Relaxed structures from a DFT study of an As dangling bond (backed by one As, one Ga and one In) near the interface of Al2O3 on As-terminated In0.5Ga0.5As(001)

They can include metastable forms and reference structures, such as a clean host or a free molecule. Learned potentials proposed many of the starting structures, and made any amorphous part.

A reaction's end (Al58As56Ga24H4In24O81, charge +1, net moment 1 μB), relaxed in r2SCAN:
247
Lattice="11.849 0 0 0 11.7451 0 -0.5169 -0.4714 31.2563" pbc="T T T"
As 0.926 0.75 0.233
As 7.933 2.069 0.22
As 4.128 4.703 0.19
As 8.147 7.725 0.262
As 10.65 4.859 0.393
H 5.217 5.75 0.369
As 0.668 6.525 0.453
As 9.598 9.713 0.625
As 3.984 9.932 0.643
In 11.8 2.791 1.562
Ga 8.532 0.029 1.737
In 5.746 2.986 1.664
In 5.973 8.642 1.692
Ga 2.622 11.678 1.739
Ga 2.59 5.698 1.857
Ga 9.036 5.955 1.882
In 11.68 8.622 1.866
As 4.152 1.405 3.082
As 10.086 1.422 3.099
As 7.402 4.453 3.103
As 4.121 7.245 3.112
As 1.412 4.145 3.307
As 1.417 10.142 3.267
As 7.319 10.227 3.275
As 10.157 7.32 3.528
Ga 8.703 2.87 4.587
In 5.732 5.794 4.649
In 11.615 11.667 4.647
In 5.675 -0.045 4.682
Ga 2.862 2.804 4.718
Ga 2.817 8.696 4.694
In 11.733 5.683 4.8
Ga 8.703 8.798 4.813
As 1.439 1.337 6.124
As 7.343 1.412 6.093
As 4.193 4.298 6.157
As 10.032 4.264 6.166
As 1.471 7.232 6.174
As 7.293 7.277 6.158
As 4.137 10.189 6.158
As 10.092 10.236 6.214
Ga 2.769 -0.112 7.641
Ga 8.699 -0.042 7.611
In 5.778 2.837 7.648
In 11.689 2.814 7.611
Ga 2.813 5.76 7.623
Ga 8.675 5.787 7.607
In 11.691 8.707 7.644
In 5.73 8.739 7.669
As 4.155 1.362 9.092
As 10.078 1.371 9.079
As 1.421 4.316 9.068
As 7.337 4.339 9.111
As 4.141 7.222 9.09
As 10.043 7.248 9.078
As 1.421 10.18 9.12
As 7.354 10.228 9.081
Ga 2.787 2.852 10.542
Ga 8.733 2.855 10.524
In 11.633 5.759 10.544
In 5.775 -0.079 10.595
In 11.668 -0.081 10.581
In 5.71 5.778 10.605
Ga 2.768 8.662 10.558
Ga 8.691 8.745 10.566
As 1.402 1.436 12.012
As 7.382 1.445 12.027
As 10.084 4.252 12.03
As 1.362 7.215 12.021
As 7.308 7.27 12.03
As 4.196 10.099 11.965
As 10.083 10.196 12.044
As 4.128 4.282 12.071
Ga 2.821 -0.127 13.3
Ga 8.655 5.718 13.401
Ga 8.776 0.003 13.483
Ga 2.676 5.712 13.505
In -0.196 8.701 13.536
In -0.151 2.877 13.609
In 5.801 2.874 13.565
In 5.707 8.675 13.602
As 4.148 1.281 14.791
As 1.461 10.303 14.816
As 9.963 7.12 14.88
As 7.371 10.323 14.88
As 3.951 7.193 14.963
As 10.115 1.426 15.126
As 7.31 4.457 15.059
As 1.372 4.34 15.173
H 10.947 9.361 15.959
Ga 8.526 8.637 16.227
In 5.603 -0.167 16.408
Ga 2.812 2.623 16.377
Ga 2.66 8.815 16.404
In 0.071 0.052 16.536
Ga 8.718 3.014 16.5
In 5.463 5.739 16.537
In -0.198 6.021 16.603
As 10.739 9.542 17.46
As 6.494 7.962 17.555
H 8.454 0.363 17.737
As 7.341 1.397 17.746
As 4.587 3.547 17.749
As 2.23 0.673 17.811
As 4.638 9.644 17.899
As 0.838 8.013 17.985
As 10.022 4.559 18.212
Al 3.007 3.941 19.433
O 1.398 4.634 19.741
Al -0.178 3.719 19.838
O 6.892 5.886 19.835
O 9.657 11.386 19.755
O -0.014 1.925 19.943
Al 6.926 7.814 19.933
Al 8.654 5.691 19.963
Al 1.577 1.056 20.099
Al 7.444 1.735 20.171
O 6.944 9.574 20.2
O 4.481 0.338 20.328
O 8.802 7.474 20.38
Al 10.401 0.989 20.478
O 9.131 2.277 20.5
Al 8.32 10.641 20.522
Al 5.584 10.773 20.548
O 3.812 5.15 20.555
O 2.742 2.5 20.683
O 6.078 2.783 20.702
Al 4.491 1.941 20.791
O 7.103 0.144 20.886
Al 5.47 5.722 20.87
Al 2.105 5.836 21.017
O 5.451 7.486 21.094
O 1.143 -0.131 21.285
O 2.623 7.497 21.422
O 11.141 3.83 21.571
O 8.744 4.927 21.59
O 0.362 6.375 21.601
Al 9.841 8.22 21.674
O -0.319 8.881 21.849
O 9.104 9.837 21.898
Al 9.337 3.284 21.989
Al 4.133 8.291 22.008
O 4.72 10.008 21.99
O 10.495 0.701 22.268
O 6.239 5.104 22.402
Al 1.069 7.831 22.392
Al 0.652 10.383 22.366
O 4.414 2.635 22.514
Al 6.179 3.308 22.459
O 1.973 4.75 22.485
O 7.79 2.52 22.624
Al 0.173 4.962 22.611
Al 2.7 3.182 22.708
Al 7.925 5.861 22.909
O 9.271 7.132 22.987
O 1.92 9.376 23.045
Al 9.74 10.832 23.208
Al 11.41 1.812 23.319
O 1.235 2.396 23.29
Al 4.788 10.948 23.55
O 5.888 0.718 23.734
O 10.094 2.962 23.655
O 4.091 7.694 23.72
O 11.41 10.707 23.821
O 8.468 -0.009 24.001
Al 7.472 1.45 23.997
O 3.528 0.484 24.103
O 1.218 7.276 24.104
O 7.082 7.013 24.238
O 6.122 3.124 24.312
O 11.436 5.137 24.303
Al 4.628 1.915 24.412
O 8.314 4.819 24.37
O 6.123 9.972 24.351
O 9.052 9.402 24.543
O 3.209 3.273 24.603
Al 8.797 7.682 24.624
Al 2.569 8.538 24.569
Al 5.384 7.157 24.776
O 3.757 9.94 24.847
Al 9.954 4.255 24.876
Al 7.705 10.414 24.942
O -0.04 1.379 25.007
Al 6.678 4.614 25.091
Al 1.522 2.372 25.187
O 5.106 5.451 25.261
Al 0.814 6.03 25.317
Al -0.13 -0.31 25.393
Al 3.012 -0.324 25.657
O 7.9 1.634 25.792
Al 3.597 4.585 25.788
O 2.48 5.877 25.937
O 9.561 6.926 25.959
Al 5.308 9.823 25.971
O 1.348 10.713 25.953
O 4.932 1.937 26.245
O 0.976 3.674 26.218
O 2.446 1.277 26.267
O 5.324 8.064 26.311
O 2.233 8.411 26.348
O 9.861 3.422 26.429
O 10.318 0.003 26.477
Al 9.529 1.631 26.579
O 7.092 10.24 26.583
Al 6.552 2.303 26.729
O 6.818 4.066 26.739
O 0.298 6.657 26.915
O 4.402 11.078 26.876
Al 10.591 7.51 27.223
O 11.146 9.206 27.269
O 3.508 3.822 27.435
Al 1.133 9.524 27.355
Al 3.497 2.004 27.51
Al 2.149 6.937 27.47
Al 1.095 3.626 27.957
Al 5.21 7.58 28.035
Al 10.61 10.782 27.979
Al 7.669 9.997 28.244
Al 9.686 3.678 28.269
Al 6.753 4.803 28.337
O 3.835 6.495 28.253
O 9.372 1.903 28.354
O 6.885 1.989 28.4
O 6.589 6.54 28.422
O 8.371 8.442 28.375
O 0.443 11.088 28.399
O 1.837 2.101 28.6
Al 4.742 11.199 28.633
O 11.344 4.077 28.665
O 1.685 5.256 28.688
O 1.763 8.397 28.702
O 9.035 11.086 28.709
O 8.46 4.876 28.753
O 10.323 6.733 28.818
O 4.694 9.107 28.789
O 4.433 1.306 28.892
Al 3.616 4.851 28.956
O 6.53 11.147 29.009
Al 8.428 6.825 29.058
Al 7.996 0.786 29.18
O 5.416 4.061 29.208
O 2.954 10.999 29.167
Al 1.538 0.438 29.334
Al -0.09 5.713 29.3
Al 3.058 9.242 29.556
Al 5.663 2.317 29.674
H 9.49 9.428 30.446

A reaction's end (Al58As56Ga24H4In24O81, charge +1, net moment 1 μB), relaxed in r2SCAN:
247
Lattice="11.849 0 0 0 11.7451 0 -0.5169 -0.4714 31.2563" pbc="T T T"
As 0.92 0.747 0.223
As 7.938 2.066 0.227
As 4.124 4.698 0.189
As 8.14 7.718 0.255
As 10.638 4.846 0.385
H 5.213 5.743 0.384
As 0.656 6.513 0.443
As 9.586 9.707 0.624
As 3.981 9.932 0.648
In 11.789 2.781 1.558
Ga 8.526 0.022 1.736
In 5.734 2.976 1.66
In 5.965 8.632 1.687
Ga 2.606 11.671 1.737
Ga 2.576 5.689 1.848
Ga 9.024 5.946 1.873
In 11.668 8.61 1.855
As 4.136 1.398 3.076
As 10.075 1.414 3.097
As 7.387 4.446 3.096
As 4.105 7.238 3.103
As 1.398 4.138 3.3
As 1.396 10.133 3.258
As 7.307 10.221 3.269
As 10.142 7.312 3.52
Ga 8.685 2.862 4.577
In 5.713 5.784 4.64
In 11.595 11.653 4.644
In 5.658 -0.053 4.671
Ga 2.845 2.794 4.711
Ga 2.796 8.686 4.681
In 11.715 5.673 4.788
Ga 8.688 8.789 4.805
As 1.418 1.327 6.115
As 7.321 1.406 6.08
As 4.173 4.289 6.148
As 7.273 7.27 6.145
As 4.112 10.182 6.139
As 10.011 4.258 6.153
As 1.45 7.223 6.162
As 10.069 10.226 6.213
Ga 8.671 -0.047 7.601
In 5.757 2.828 7.638
In 11.661 2.801 7.596
Ga 2.786 5.749 7.609
Ga 8.653 5.778 7.593
In 5.699 8.73 7.645
In 11.667 8.689 7.636
Ga 2.746 11.622 7.626
As 4.128 1.353 9.077
As 10.047 1.369 9.068
As 1.39 4.307 9.051
As 7.316 4.332 9.097
As 4.118 7.211 9.071
As 10.017 7.232 9.071
As 1.403 10.164 9.104
As 7.307 10.228 9.059
In 11.641 -0.098 10.549
Ga 2.754 2.841 10.517
Ga 8.706 2.855 10.522
In 11.598 5.73 10.543
Ga 2.743 8.641 10.543
Ga 8.643 8.739 10.526
In 5.741 -0.079 10.593
In 5.685 5.772 10.584
As 1.365 1.426 11.981
As 7.344 1.451 12.02
As 10.049 4.238 12.048
As 4.104 4.267 12.041
As 1.336 7.197 12
As 7.277 7.266 12.008
As 4.162 10.085 11.959
As 10.01 10.208 11.986
Ga 2.772 -0.139 13.268
Ga 8.62 5.736 13.407
In 11.537 8.666 13.436
Ga 8.747 0.027 13.477
Ga 2.649 5.676 13.473
In -0.191 2.823 13.61
In 5.767 2.881 13.565
In 5.726 8.708 13.585
As 1.261 10.335 14.708
As 4.091 1.274 14.767
As 9.947 7.137 14.87
As 3.966 7.176 14.917
As 7.423 10.289 14.876
As 1.355 4.293 15.136
As 7.273 4.472 15.067
As 10.112 1.369 15.151
Ga 2.18 8.51 15.951
In 5.677 -0.094 16.299
Ga 8.833 8.815 16.304
Ga 2.742 2.57 16.398
Ga 8.707 2.996 16.468
In -0.268 5.918 16.532
In 5.451 5.775 16.605
In -0.131 -0.233 16.671
As 6.681 7.972 17.545
H 3.745 9.18 17.458
H 8.443 0.368 17.713
As 7.341 1.411 17.749
As 4.551 3.532 17.725
As 2.122 0.607 17.76
As 0.811 7.907 17.858
As 10.659 9.42 17.941
As 5.034 9.768 18.037
As 10.012 4.523 18.216
Al 3.015 3.934 19.441
O 9.605 -0.245 19.738
Al -0.163 3.73 19.848
O 1.41 4.637 19.75
O 6.898 5.865 19.828
O 0.005 1.943 19.961
Al 8.658 5.67 19.969
Al 6.97 7.802 19.951
Al 1.584 1.04 20.076
Al 7.465 1.728 20.184
O 6.997 9.556 20.263
O 4.498 0.319 20.357
O 8.809 7.439 20.413
Al 10.407 1.041 20.493
O 9.135 2.323 20.509
Al 8.354 10.651 20.53
O 3.827 5.144 20.555
Al 5.617 10.762 20.583
O 2.759 2.487 20.664
O 6.089 2.774 20.706
Al 4.502 1.927 20.799
O 7.117 0.141 20.904
Al 5.485 5.716 20.872
Al 2.124 5.838 21.018
O 5.471 7.48 21.093
O 1.163 -0.133 21.283
O 2.648 7.497 21.429
O 11.151 3.846 21.58
O 8.751 4.932 21.605
O 0.385 6.382 21.602
Al 9.882 8.221 21.658
O -0.279 8.879 21.858
O 9.172 9.853 21.883
Al 9.345 3.299 22.009
Al 4.161 8.282 22.02
O 4.741 9.996 22.01
O 10.508 0.727 22.273
O 6.251 5.107 22.409
Al 1.098 7.832 22.406
Al 0.682 10.384 22.369
O 4.422 2.634 22.517
Al 6.191 3.31 22.46
O 1.988 4.751 22.488
O 7.802 2.523 22.634
Al 0.189 4.974 22.617
Al 2.713 3.184 22.716
Al 7.942 5.883 22.913
O 9.311 7.141 22.989
O 1.946 9.376 23.059
Al 9.766 10.841 23.212
Al 11.422 1.825 23.332
O 1.252 2.397 23.303
Al 4.803 10.947 23.56
O 5.901 0.717 23.741
O 10.106 2.976 23.669
O 4.115 7.692 23.732
O 11.439 10.729 23.819
O 8.485 -0.004 23.998
Al 7.485 1.45 24.001
O 3.542 0.484 24.11
O 1.246 7.268 24.115
O 7.11 7.044 24.223
O 6.131 3.123 24.315
O -0.395 5.143 24.311
Al 4.642 1.915 24.416
O 8.325 4.834 24.378
O 6.145 9.976 24.36
O 9.08 9.417 24.541
O 3.228 3.28 24.611
Al 8.829 7.697 24.616
Al 2.595 8.536 24.578
Al 5.418 7.167 24.782
Al 9.967 4.272 24.886
O 3.778 9.941 24.859
Al 7.728 10.421 24.945
O -0.032 1.397 25.025
Al 6.695 4.604 25.096
Al 1.539 2.381 25.195
O 5.137 5.461 25.267
Al 0.84 6.02 25.328
Al -0.11 -0.298 25.398
Al 3.029 -0.321 25.665
O 7.918 1.635 25.795
Al 3.626 4.592 25.793
O 2.508 5.883 25.948
O 9.582 6.935 25.956
Al 5.331 9.831 25.979
O 1.365 10.718 25.957
O 0.997 3.691 26.222
O 2.461 1.282 26.272
O 4.949 1.935 26.25
O 5.35 8.071 26.319
O 9.875 3.432 26.436
O 2.251 8.415 26.356
O 10.333 0.004 26.479
Al 9.55 1.638 26.578
O 7.116 10.252 26.587
Al 6.569 2.297 26.735
O 6.832 4.06 26.744
O 0.318 6.654 26.927
O 4.42 11.083 26.884
Al 10.61 7.514 27.221
O 11.163 9.209 27.272
O 3.532 3.826 27.439
Al 1.149 9.528 27.358
Al 3.516 2.008 27.513
Al 2.172 6.942 27.478
Al 1.114 3.632 27.963
Al 5.231 7.585 28.041
Al 10.626 10.785 27.981
Al 7.686 10.004 28.25
Al 9.704 3.682 28.276
Al 6.769 4.801 28.339
O 3.855 6.501 28.263
O 9.391 1.906 28.357
O 6.903 1.991 28.407
O 6.606 6.538 28.418
O 8.378 8.446 28.38
O 0.46 11.091 28.398
O 1.853 2.106 28.604
Al 4.758 11.203 28.641
O 11.362 4.085 28.667
O 1.706 5.26 28.691
O 1.777 8.4 28.708
O 9.053 11.089 28.716
O 8.476 4.879 28.753
O 10.334 6.739 28.814
O 4.709 9.112 28.796
O 4.449 1.31 28.898
Al 3.636 4.854 28.959
O 6.546 11.151 29.016
Al 8.44 6.827 29.053
Al 8.017 0.791 29.186
O 5.433 4.065 29.217
O 2.969 11.004 29.172
Al 1.552 0.442 29.336
Al -0.07 5.727 29.283
Al 3.073 9.246 29.56
Al 5.679 2.32 29.679
H 9.475 9.427 30.446

A reaction's end (Al58As56Ga24H4In24O81, charge +1, net moment 1 μB), relaxed in r2SCAN:
247
Lattice="11.849 0 0 0 11.7451 0 -0.5169 -0.4714 31.2563" pbc="T T T"
As 0.933 0.746 0.234
As 7.937 2.068 0.224
As 4.129 4.695 0.189
As 8.154 7.718 0.261
As 10.655 4.848 0.389
H 5.217 5.742 0.375
As 0.671 6.518 0.449
As 9.602 9.707 0.628
As 4.004 9.942 0.641
In 11.804 2.783 1.565
Ga 8.539 0.022 1.739
In 5.748 2.978 1.668
In 5.979 8.631 1.693
Ga 2.626 11.67 1.741
Ga 2.591 5.689 1.856
Ga 9.042 5.945 1.878
In 11.684 8.612 1.866
As 4.156 1.395 3.084
As 10.091 1.413 3.101
As 7.407 4.445 3.103
As 4.126 7.234 3.11
As 1.417 4.135 3.307
As 1.421 10.129 3.267
As 7.325 10.217 3.275
As 10.162 7.308 3.527
Ga 8.706 2.858 4.587
In 11.617 11.652 4.649
In 5.68 -0.058 4.682
Ga 2.866 2.792 4.72
In 5.735 5.782 4.65
Ga 2.824 8.683 4.692
In 11.737 5.67 4.799
Ga 8.71 8.786 4.814
As 1.443 1.32 6.122
As 7.348 1.398 6.091
As 10.037 4.25 6.165
As 4.2 4.282 6.158
As 1.479 7.216 6.17
As 7.3 7.264 6.156
As 4.144 10.173 6.157
As 10.097 10.221 6.22
Ga 8.7 -0.056 7.615
In 5.784 2.819 7.65
In 11.692 2.794 7.609
Ga 2.817 5.744 7.622
Ga 8.68 5.772 7.606
In 11.7 8.685 7.644
Ga 2.774 11.615 7.638
In 5.739 8.724 7.668
As 4.161 1.338 9.09
As 10.079 1.357 9.082
As 1.426 4.295 9.063
As 7.344 4.322 9.108
As 4.15 7.205 9.087
As 10.054 7.225 9.078
As 1.433 10.157 9.117
As 7.357 10.213 9.087
Ga 2.791 2.829 10.532
Ga 8.735 2.844 10.531
In 11.634 5.724 10.548
In 5.769 -0.103 10.607
In 11.665 -0.114 10.568
In 5.714 5.758 10.599
Ga 2.786 8.644 10.561
Ga 8.708 8.73 10.561
As 1.399 1.407 11.992
As 7.38 1.429 12.023
As 1.373 7.19 12.004
As 7.322 7.251 12.011
As 4.198 10.075 11.995
As 10.088 10.178 12.049
As 10.088 4.23 12.052
As 4.132 4.256 12.061
Ga 2.801 -0.138 13.304
Ga 8.669 5.732 13.411
Ga 8.768 -0.004 13.486
Ga 2.678 5.688 13.485
In -0.179 8.668 13.521
In -0.158 2.807 13.608
In 5.802 2.857 13.566
In 5.765 8.659 13.606
As 4.143 1.261 14.79
As 1.438 10.268 14.818
As 4.016 7.129 14.93
As 9.978 7.154 14.882
As 7.424 10.288 14.895
As 10.135 1.353 15.144
As 1.395 4.267 15.142
As 7.326 4.437 15.056
Ga 8.792 8.797 16.324
Ga 2.855 8.869 16.275
In 5.627 -0.192 16.369
Ga 2.785 2.538 16.408
Ga 8.703 2.942 16.464
In 11.531 5.794 16.493
In -0.083 -0.222 16.62
In 5.52 5.731 16.581
As 0.766 7.984 17.502
As 6.59 7.98 17.511
H 8.421 0.334 17.723
As 2.128 0.599 17.786
As 7.317 1.375 17.753
As 4.559 3.522 17.759
As 10.653 9.475 17.936
As 4.676 9.611 17.866
As 9.983 4.506 18.237
H 1.1 7.703 18.954
Al 2.994 3.954 19.435
O 9.582 -0.254 19.734
O 1.39 4.66 19.75
O 6.864 5.89 19.82
Al -0.179 3.735 19.854
Al 6.905 7.836 19.907
O -0.014 1.947 19.963
Al 8.621 5.702 19.962
Al 1.565 1.048 20.084
Al 7.451 1.739 20.18
O 6.923 9.604 20.194
O 4.492 0.35 20.313
O 8.763 7.475 20.394
Al 10.387 1.037 20.487
O 9.122 2.324 20.51
Al 8.311 10.661 20.516
O 3.804 5.158 20.564
Al 5.6 10.812 20.604
O 2.729 2.503 20.671
O 6.086 2.795 20.698
Al 4.49 1.963 20.754
O 7.102 0.163 20.936
Al 5.461 5.739 20.873
Al 2.112 5.837 21.043
O 5.439 7.505 21.086
O 1.144 -0.131 21.285
O 2.615 7.512 21.419
O 11.131 3.855 21.581
O 8.729 4.948 21.591
O 0.368 6.386 21.605
Al 9.839 8.236 21.65
O -0.314 8.887 21.853
O 9.118 9.86 21.874
Al 9.324 3.313 22.002
Al 4.129 8.306 22.011
O 4.712 10.026 22.006
O 10.489 0.721 22.267
O 6.229 5.122 22.404
Al 1.065 7.839 22.411
Al 0.652 10.392 22.371
O 4.409 2.641 22.497
Al 6.17 3.322 22.453
O 1.966 4.749 22.498
O 7.783 2.539 22.633
Al 0.166 4.979 22.621
Al 2.694 3.176 22.697
Al 7.917 5.892 22.907
O 9.283 7.151 22.979
O 1.916 9.38 23.059
Al 9.736 10.844 23.204
Al 11.4 1.825 23.327
O 1.231 2.395 23.295
Al 4.781 10.96 23.567
O 5.881 0.726 23.743
O 10.087 2.979 23.662
O 4.092 7.705 23.72
O 11.409 10.73 23.818
O 8.463 0.005 23.997
Al 7.465 1.461 23.997
O 3.521 0.495 24.109
O 1.224 7.27 24.114
O 7.087 7.05 24.22
O 6.108 3.135 24.308
O 11.429 5.15 24.31
Al 4.623 1.926 24.412
O 8.306 4.843 24.37
O 6.122 9.984 24.358
O 9.055 9.424 24.529
O 3.211 3.282 24.601
Al 8.807 7.703 24.612
Al 2.571 8.542 24.578
Al 5.393 7.173 24.773
Al 9.944 4.274 24.881
O 3.755 9.949 24.856
Al 7.705 10.429 24.943
O -0.052 1.401 25.021
Al 6.675 4.614 25.091
Al 1.521 2.387 25.187
O 5.115 5.467 25.259
Al 0.823 6.016 25.33
Al -0.134 -0.294 25.396
Al 3.007 -0.313 25.663
O 7.898 1.645 25.791
Al 3.605 4.595 25.785
O 2.494 5.892 25.944
O 9.562 6.947 25.953
Al 5.309 9.834 25.979
O 1.344 10.726 25.955
O 4.93 1.947 26.248
O 0.982 3.705 26.21
O 2.441 1.292 26.269
O 5.327 8.074 26.311
O 9.856 3.436 26.431
O 2.231 8.423 26.355
O 10.311 0.008 26.477
Al 9.53 1.643 26.576
O 7.097 10.251 26.585
Al 6.55 2.307 26.735
O 6.816 4.07 26.739
O 0.301 6.66 26.922
O 4.403 11.093 26.878
Al 10.595 7.518 27.22
O 11.146 9.215 27.273
O 3.509 3.833 27.434
Al 1.131 9.536 27.36
Al 3.498 2.015 27.511
Al 2.154 6.948 27.477
Al 1.101 3.641 27.954
Al 5.215 7.59 28.035
Al 10.608 10.791 27.981
Al 7.669 10.008 28.249
Al 9.688 3.687 28.273
Al 6.755 4.81 28.335
O 3.839 6.507 28.261
O 9.374 1.911 28.353
O 6.887 1.999 28.406
O 6.591 6.546 28.418
O 8.364 8.452 28.382
O 0.442 11.1 28.398
O 1.836 2.113 28.599
Al 4.742 11.211 28.636
O 11.348 4.089 28.659
O 1.69 5.267 28.689
O 1.763 8.408 28.707
O 9.036 11.095 28.715
O 8.461 4.883 28.753
O 10.322 6.742 28.815
O 4.696 9.119 28.785
O 4.433 1.318 28.895
Al 3.621 4.86 28.957
O 6.529 11.158 29.011
Al 8.428 6.833 29.059
Al 8 0.796 29.183
O 5.417 4.071 29.208
O 2.954 11.009 29.165
Al 1.538 0.449 29.334
Al -0.087 5.726 29.293
Al 3.062 9.251 29.557
Al 5.663 2.328 29.679
H 9.494 9.424 30.449

A reaction's end (Al58As56Ga24H4In24O81, charge +1, net moment 1 μB), relaxed in r2SCAN:
247
Lattice="11.849 0 0 0 11.7451 0 -0.5169 -0.4714 31.2563" pbc="T T T"
As 0.933 0.74 0.237
As 7.942 2.063 0.232
As 4.126 4.685 0.183
As 8.156 7.714 0.262
As 10.65 4.83 0.379
H 5.215 5.729 0.375
As 0.664 6.502 0.431
As 9.609 9.7 0.621
As 4.008 9.937 0.644
In 11.802 2.774 1.564
Ga 8.542 0.01 1.733
In 5.748 2.967 1.663
In 5.98 8.618 1.691
Ga 2.63 11.664 1.74
Ga 2.587 5.678 1.843
Ga 9.046 5.929 1.872
In 11.691 8.595 1.852
As 4.164 1.383 3.08
As 10.098 1.394 3.096
As 7.412 4.429 3.097
As 4.131 7.214 3.101
As 1.424 4.122 3.299
As 1.429 10.111 3.255
As 7.335 10.2 3.268
As 10.171 7.293 3.516
Ga 8.714 2.84 4.576
In 5.744 5.767 4.642
In 11.626 11.633 4.639
Ga 2.875 2.778 4.71
Ga 2.834 8.665 4.679
In 5.692 11.673 4.671
In 11.75 5.659 4.788
Ga 8.72 8.767 4.803
As 1.457 1.3 6.109
As 7.362 1.377 6.082
As 10.054 4.23 6.145
As 4.213 4.262 6.148
As 7.315 7.243 6.145
As 4.159 10.153 6.138
As 1.496 7.197 6.161
As 10.111 10.198 6.209
Ga 8.714 -0.08 7.602
In 5.797 2.797 7.637
In 11.705 2.776 7.59
Ga 2.837 5.724 7.613
Ga 8.704 5.749 7.585
In 11.717 8.665 7.634
Ga 2.79 11.591 7.618
In 5.753 8.707 7.651
As 1.445 4.269 9.045
As 4.18 1.305 9.072
As 10.103 1.33 9.062
As 7.376 4.294 9.081
As 4.176 7.185 9.074
As 10.075 7.198 9.063
As 1.46 10.131 9.102
As 7.372 10.188 9.073
In -0.151 -0.132 10.546
Ga 2.807 2.793 10.507
Ga 8.753 2.807 10.508
In 11.668 5.707 10.531
Ga 8.726 8.701 10.54
In 5.781 -0.136 10.599
In 5.769 5.745 10.566
Ga 2.811 8.62 10.552
As 1.43 1.373 11.985
As 7.402 1.393 12.007
As 4.189 4.22 11.993
As 10.114 4.196 12.015
As 1.405 7.165 11.994
As 7.352 7.233 12.01
As 4.219 10.045 11.997
As 10.108 10.157 12.01
Ga 2.811 -0.183 13.321
Ga 2.778 5.655 13.417
Ga 8.714 5.694 13.378
Ga 8.787 -0.05 13.464
In 5.811 2.819 13.534
In -0.165 8.668 13.49
In -0.153 2.772 13.576
In 5.783 8.629 13.618
As 4.184 1.212 14.785
As 1.454 10.22 14.832
As 4.02 7.116 14.931
As 10.025 7.105 14.867
As 7.477 10.233 14.898
As 1.511 4.188 15.032
As 7.314 4.437 15.01
As 10.169 1.292 15.118
In 0.252 6.17 16.153
Ga 8.632 2.845 16.308
Ga 8.868 8.754 16.343
Ga 2.844 2.48 16.419
Ga 2.746 8.761 16.364
In 5.655 11.484 16.361
In 5.519 5.721 16.585
In -0.076 11.43 16.645
As 6.619 7.956 17.513
H 8.436 0.331 17.729
As 7.321 1.36 17.742
H 10.406 5.68 17.684
As 2.121 0.574 17.792
As 4.563 3.518 17.783
As 0.932 7.894 17.93
As 4.682 9.571 17.861
As 10.721 9.368 17.972
As 9.837 4.429 18.344
Al 2.978 3.98 19.437
O 9.578 -0.224 19.739
O 1.367 4.672 19.747
Al -0.185 3.766 19.89
O 6.815 5.9 19.856
Al 6.88 7.849 19.92
O -0.027 1.98 19.953
Al 8.555 5.701 20.036
Al 1.553 1.07 20.079
Al 7.446 1.759 20.175
O 6.917 9.616 20.196
O 4.485 0.372 20.304
O 8.731 7.473 20.423
Al 10.381 1.064 20.49
O 9.117 2.367 20.497
Al 8.307 10.676 20.506
O 3.773 5.191 20.557
Al 5.585 10.824 20.587
Al 4.481 1.986 20.742
O 2.717 2.524 20.662
O 6.084 2.813 20.698
O 7.094 0.179 20.914
Al 5.417 5.771 20.909
Al 2.071 5.883 21.016
O 5.412 7.536 21.105
O 1.114 -0.099 21.287
O 2.592 7.536 21.442
O 11.119 3.866 21.611
O 8.698 4.951 21.646
O 0.335 6.407 21.619
Al 9.827 8.25 21.658
O -0.331 8.909 21.87
O 9.108 9.88 21.874
Al 9.31 3.318 22.027
Al 4.1 8.338 22.021
O 4.695 10.053 22.003
O 10.466 0.769 22.272
O 6.199 5.142 22.43
Al 1.044 7.86 22.422
Al 0.64 10.412 22.37
O 4.397 2.665 22.49
Al 6.16 3.338 22.453
O 1.955 4.781 22.485
O 7.77 2.542 22.633
Al 0.16 5.002 22.641
Al 2.685 3.21 22.695
Al 7.894 5.917 22.943
O 9.274 7.167 22.994
O 1.903 9.405 23.066
Al 9.722 10.871 23.201
Al 11.391 1.86 23.335
O 1.222 2.43 23.298
Al 4.769 10.981 23.565
O 5.866 0.743 23.742
O 10.067 3 23.689
O 4.076 7.727 23.731
O 11.395 10.765 23.813
O 8.448 0.024 23.998
Al 7.448 1.478 24.006
O 3.506 0.515 24.11
O 1.202 7.296 24.13
O 7.077 7.085 24.229
O 6.1 3.143 24.31
O 11.42 5.167 24.331
Al 4.61 1.943 24.413
O 8.284 4.865 24.401
O 6.109 10.003 24.358
O 9.05 9.448 24.536
O 3.206 3.304 24.602
Al 8.804 7.729 24.622
Al 2.557 8.564 24.585
Al 5.381 7.192 24.777
Al 9.928 4.301 24.902
O 3.744 9.97 24.858
Al 7.694 10.446 24.942
O -0.052 1.423 25.022
Al 6.654 4.617 25.106
Al 1.518 2.407 25.188
O 5.105 5.485 25.268
Al 0.807 6.043 25.348
Al -0.14 -0.271 25.393
Al 2.997 -0.294 25.665
O 7.887 1.657 25.801
Al 3.592 4.614 25.791
O 2.482 5.913 25.952
O 9.566 6.964 25.955
Al 5.298 9.852 25.979
O 1.333 10.742 25.955
O 4.923 1.954 26.249
O 0.984 3.72 26.219
O 2.434 1.31 26.273
O 5.316 8.093 26.316
O 9.845 3.455 26.448
O 2.223 8.442 26.363
O 10.309 0.031 26.48
Al 9.519 1.662 26.584
O 7.088 10.267 26.584
Al 6.54 2.312 26.748
O 6.798 4.075 26.751
O 4.392 11.107 26.883
O 0.293 6.672 26.955
Al 10.579 7.543 27.234
O 11.141 9.234 27.278
O 3.512 3.846 27.436
Al 1.125 9.556 27.366
Al 3.495 2.027 27.514
Al 2.155 6.969 27.485
Al 1.099 3.649 27.961
Al 5.212 7.605 28.038
Al 10.606 10.813 27.982
Al 7.667 10.019 28.244
Al 9.685 3.698 28.291
Al 6.748 4.822 28.342
O 3.836 6.522 28.267
O 9.37 1.921 28.364
O 6.882 2.008 28.418
O 6.586 6.56 28.419
O 8.364 8.461 28.37
O 0.441 11.116 28.4
O 1.836 2.124 28.607
Al 4.74 11.221 28.639
O 11.347 4.107 28.658
O 1.697 5.273 28.692
O 1.759 8.422 28.715
O 9.033 11.104 28.716
O 8.454 4.896 28.759
O 10.31 6.758 28.823
O 4.693 9.134 28.789
O 4.431 1.329 28.899
Al 3.617 4.871 28.959
O 6.527 11.166 29.012
Al 8.421 6.845 29.061
Al 7.995 0.803 29.19
O 5.415 4.083 29.217
O 2.952 11.021 29.173
Al 1.538 0.46 29.341
Al -0.081 5.751 29.263
Al 3.06 9.264 29.563
Al 5.657 2.34 29.689
H 9.499 9.413 30.442
